Relaxed structures from a DFT study of interstitial H in amorphous In-Ga-Zn oxide (In:Ga:Zn = 10:1:1)

They can include metastable forms and reference structures, such as a clean host or a free molecule. Learned potentials proposed many of the starting structures, and made any amorphous part.

A periodic cell (Ga6HIn60O105Zn6, charge -1), relaxed in HSE06:
178
Lattice="13.3499 0 0 0 13.3499 0 0 0 13.3499" pbc="T T T"
O 7.323 3.682 0.142
O 3.559 3.449 0.187
O 11.671 11.089 0.173
In 10.369 12.842 0.256
O 9.496 5.952 0.402
In 7.557 1.559 0.645
Zn 0.494 0.474 0.723
O 0.34 4.011 0.682
O 6.231 9.822 0.736
O 0.93 9.035 0.855
In 3.977 1.448 1.022
In 2.184 4.984 0.991
In 12.083 2.687 1.074
Zn 13.345 10.715 1.131
O 3.921 12.529 1.206
In 12.773 7.515 1.26
O 5.618 5.367 1.449
O 1.247 12.123 1.369
In 10.369 9.619 1.588
O 8.674 10.613 1.595
O 4.152 7.898 1.68
In 5.738 11.69 1.742
O 7.208 13.179 1.864
Ga 9.641 6.304 2.177
O 5.396 2.349 2.318
O 1.188 6.702 2.254
In 2.351 8.557 2.316
O 10.29 13.111 2.276
O 13.114 1.335 2.388
In 6.936 4.17 2.403
O 9.139 8.045 2.411
O 10.921 3.564 2.509
In 7.307 9.037 2.473
O 12.101 9.245 2.604
O 7.994 2.345 2.658
O 11.471 6.466 2.661
O 2.811 1.406 2.834
O 3.171 4.869 2.902
In 4.779 6.406 3.055
In 8.689 12.042 3.122
In 2.899 12.487 3.181
O 8.577 5.286 3.281
O 6.764 10.776 3.438
O 2.823 10.271 3.519
In 11.946 0.031 3.607
In 6.475 1.007 3.606
O 6.475 7.474 3.561
O 0.597 4.017 3.673
O 4.991 12.745 3.658
In 4.088 3.119 3.785
In 12.066 4.77 3.842
In 1.167 2.08 3.935
In 9.643 2.687 3.885
Zn 12.191 7.832 4.109
O 5.638 4.597 4.16
In 1.716 5.801 4.17
O 3.15 7.572 4.188
H 1.27 9.953 4.187
O 9.905 10.785 4.367
O 0.501 9.434 4.506
In 12.04 10.776 4.456
O 10.481 1.006 4.803
O 7.773 13.083 4.764
In 7.938 6.691 4.858
O 13.078 6.307 4.99
Ga 3.418 9.206 5.015
O 13.189 1.152 5.207
O 5.419 1.954 5.17
In 6.044 11.711 5.217
O 2.39 12.971 5.184
O 11.054 3.729 5.328
O 2.768 2.546 5.373
O 8.265 3.107 5.418
O 7.935 8.622 5.629
O 11.705 8.792 5.731
O 9.868 6.362 5.777
O 4.877 10.013 5.775
In 6.36 3.662 5.983
Zn 3.946 0.862 6.073
O 2.14 5.319 6.119
In 9.111 10.292 6.207
In 9.213 0.369 6.324
O 12.855 11.297 6.45
In 0.748 12.975 6.441
O 7.199 5.559 6.493
O 2.439 9.624 6.534
In 11.924 2.194 6.635
In 9.446 4.357 6.568
In 0.361 9.299 6.658
Ga 10.684 7.644 6.802
O 4.913 12.619 6.75
In 6.335 8.903 6.892
O 7.173 10.909 6.944
In 0.272 5.7 6.994
In 2.913 3.663 7.139
O 4.701 7.604 7.106
O 10.07 11.938 7.159
O 9.98 2.109 7.447
O 13.117 3.731 7.495
O 4.928 4.111 7.496
In 3.6 11.116 7.472
O 7.707 0.423 7.667
O 1.041 7.542 7.701
O 9.888 9.028 7.743
O 12.811 0.628 7.782
O 11.875 6.759 7.948
O 3.783 1.734 8.036
In 5.683 5.987 7.992
O 1.931 12.268 8.143
In 2.994 7.876 8.439
In 11.651 11.385 8.365
O 9.514 4.924 8.486
In 6.552 12.347 8.525
O 13.088 9.764 8.633
O 7.208 3.186 8.653
O 2.142 4.563 8.826
O 7.09 8.353 8.77
In 8.555 1.62 9.137
O 2.968 9.818 9.243
In 5.289 2.624 9.345
O 4.631 11.921 9.264
In 3.057 0.201 9.379
In 0.441 3.518 9.493
In 8.793 9.407 9.471
Ga 13.131 0.672 9.601
In 10.856 5.893 9.625
O 4.332 6.745 9.614
In 13.143 7.846 9.604
Ga 8.181 4.481 9.687
O 6.802 5.637 9.711
O 1.454 1.473 9.935
In 1.141 10.885 9.908
O 7.723 11.192 9.93
O 12.852 12.25 9.942
O 6.588 0.818 10.045
O 9.99 0.493 10.143
O 10.527 10.623 10.111
O 12.298 2.19 10.211
O 12.661 5.22 10.225
O 1.678 7.256 10.305
In 6.345 7.474 10.545
In 2.936 5.489 10.64
O 11.178 7.814 10.553
Zn 9.301 12.177 10.6
O 4.123 1.201 10.841
O 8.938 3.105 10.782
O 4.46 3.909 10.948
In 4.16 10.615 10.942
O 9.285 5.683 11.057
O 2.478 11.954 11.188
O 0.237 9.461 11.261
O 1.438 4.01 11.371
O 8.347 8.695 11.445
O 5.711 9.281 11.364
Ga 5.636 0.312 11.535
In 10.745 1.862 11.521
In 11.613 9.871 11.734
In 2.706 2.449 11.763
O 5.585 11.915 12.064
In 13.009 4.83 12.241
In 9.716 7.36 12.208
In 7.266 10.56 12.171
In 1.624 8.055 12.293
O 5.842 6.63 12.362
O 3.232 9.364 12.457
O 8.971 11.768 12.452
In 9.136 4.218 12.635
O 11.204 3.666 12.679
O 2.847 6.219 12.745
O 13.289 6.776 12.792
In 5.308 4.648 12.876
O 5.721 1.267 13.091
O 9.4 1.369 13.135
Zn 2.552 12.286 13.117
O 12.072 0.893 13.174
O 2.205 0.974 13.178
In 4.875 8.289 13.176
O 11.06 8.482 13.318

A periodic cell (Ga6In60O105Zn6), relaxed in r2SCAN:
177
Lattice="13.3499 0 0 0 13.3499 0 0 0 13.3499" pbc="T T T"
O 3.576 3.501 0.22
O 7.317 3.731 0.164
In 10.416 12.86 0.229
O 9.618 5.924 0.529
Zn 0.536 0.368 0.602
In 7.557 1.591 0.663
O 0.371 4.13 0.716
O 6.172 9.791 0.796
O 0.846 8.969 0.854
In 3.999 1.465 1.023
In 12.277 2.68 0.998
In 2.235 5.073 1.046
Zn 13.3 10.697 1.091
O 3.951 12.545 1.122
O 1.289 12.036 1.243
In 12.735 7.449 1.26
In 10.325 9.779 1.423
O 5.57 5.447 1.473
O 8.577 10.658 1.617
O 3.847 7.84 1.691
In 5.731 11.679 1.8
O 7.252 13.198 1.897
O 13.287 1.248 2.288
O 5.431 2.407 2.31
Ga 9.699 6.36 2.3
O 1.091 6.616 2.341
O 10.58 12.731 2.311
In 6.858 4.212 2.403
O 9.242 8.115 2.435
O 12.092 9.706 2.429
In 7.347 9.047 2.517
In 2.079 8.601 2.563
O 7.972 2.409 2.654
O 11.168 3.063 2.716
O 2.91 1.493 2.809
O 11.549 6.394 2.785
O 3.19 4.888 2.942
In 2.859 12.407 3.025
In 4.719 6.499 3.088
In 8.699 12.092 3.176
O 8.68 5.197 3.345
O 3.066 10.301 3.417
In 11.642 0.768 3.453
O 6.547 7.418 3.517
O 6.761 10.769 3.494
In 6.454 1.027 3.609
O 4.947 12.769 3.612
In 4.054 3.122 3.785
O 0.732 3.815 3.768
In 12.195 4.544 3.934
In 1.244 1.812 4.032
In 9.447 3.013 3.952
O 5.62 4.663 4.189
Zn 12.462 7.552 4.215
In 1.749 5.719 4.252
O 3.168 7.557 4.294
O 0.502 8.932 4.263
In 11.9 10.364 4.366
O 9.888 10.852 4.433
O 10.004 1.049 4.597
O 1.784 13.105 4.66
O 7.654 13.045 4.812
In 7.912 6.706 4.941
Ga 3.404 9.277 4.965
O 12.863 1.165 5.173
O 5.444 2.027 5.173
O 13.112 6.016 5.164
In 5.955 11.713 5.217
O 10.97 3.712 5.415
O 2.803 2.428 5.492
O 8.166 3.12 5.582
O 7.891 8.671 5.649
O 11.659 8.633 5.671
O 4.86 9.996 5.845
O 9.804 6.329 5.866
In 6.273 3.769 6.022
O 12.78 11.221 6.028
Zn 4.093 1.042 6.218
O 2.273 5.315 6.188
In 9.062 0.446 6.322
In 9.045 10.342 6.267
In 0.614 12.897 6.328
In 0.373 9.248 6.444
O 2.351 9.8 6.384
O 7.177 5.614 6.601
O 4.687 12.657 6.601
In 9.377 4.362 6.711
In 11.866 2.188 6.775
Ga 10.658 7.61 6.848
In 6.311 8.908 6.974
O 7.101 10.939 7.02
In 2.917 3.64 7.223
In 0.411 5.629 7.166
O 4.694 7.595 7.184
O 9.979 12.019 7.187
O 9.924 2.106 7.512
O 13.213 3.604 7.497
In 3.575 11.103 7.457
O 4.929 4.135 7.627
O 7.577 0.489 7.694
O 1.059 7.592 7.653
O 9.9 9.048 7.744
O 12.635 0.388 7.763
O 11.894 6.764 7.996
O 1.869 12.313 8.033
O 3.814 1.772 8.117
In 5.711 6.018 8.144
O 13.057 9.882 8.428
In 11.579 11.476 8.357
In 2.995 7.84 8.482
O 9.497 4.953 8.611
In 6.606 12.321 8.639
O 7.241 3.208 8.764
O 2.029 4.685 8.81
O 7.126 8.264 8.821
In 8.535 1.597 9.21
O 2.948 9.828 9.185
O 4.631 11.931 9.207
In 3.036 0.188 9.378
In 5.32 2.647 9.416
In 0.44 3.453 9.536
In 13.128 7.957 9.493
In 8.833 9.338 9.528
Ga 13.094 0.613 9.577
In 10.87 5.935 9.701
O 4.338 6.765 9.715
O 1.401 1.448 9.845
Ga 8.195 4.479 9.835
In 1.122 10.916 9.796
O 6.781 5.596 9.908
O 7.713 11.12 10.008
O 12.806 12.218 10.009
O 6.648 0.769 10.124
O 12.222 2.144 10.099
O 10.486 10.649 10.084
O 9.981 0.448 10.187
O 12.656 5.16 10.215
O 1.639 7.28 10.273
O 11.114 7.897 10.541
In 2.891 5.519 10.668
In 6.379 7.493 10.672
Zn 9.263 12.152 10.662
O 4.148 1.202 10.83
O 8.968 3.075 10.887
In 4.145 10.614 10.9
O 4.42 3.924 10.97
O 0.233 9.463 11.124
O 2.473 12.008 11.072
O 9.319 5.671 11.171
O 1.439 3.971 11.377
O 5.666 9.291 11.414
In 10.76 1.86 11.529
O 8.325 8.674 11.534
Ga 5.632 0.302 11.577
In 11.624 9.868 11.657
In 2.786 2.486 11.8
O 5.536 11.906 12.069
In 13.043 4.87 12.233
In 7.219 10.548 12.244
In 9.717 7.354 12.309
In 1.578 8.102 12.289
O 3.153 9.475 12.442
O 5.802 6.699 12.476
O 8.915 11.798 12.518
O 11.27 3.656 12.706
In 9.193 4.199 12.746
O 2.791 6.267 12.724
O 13.211 6.828 12.725
In 5.311 4.7 12.89
Zn 2.618 12.238 13.027
O 12.131 0.88 13.111
O 2.24 0.958 13.131
O 5.733 1.311 13.091
O 9.469 1.41 13.259
In 4.735 8.332 13.271
O 11.101 8.484 13.346
O 11.671 11.131 13.346
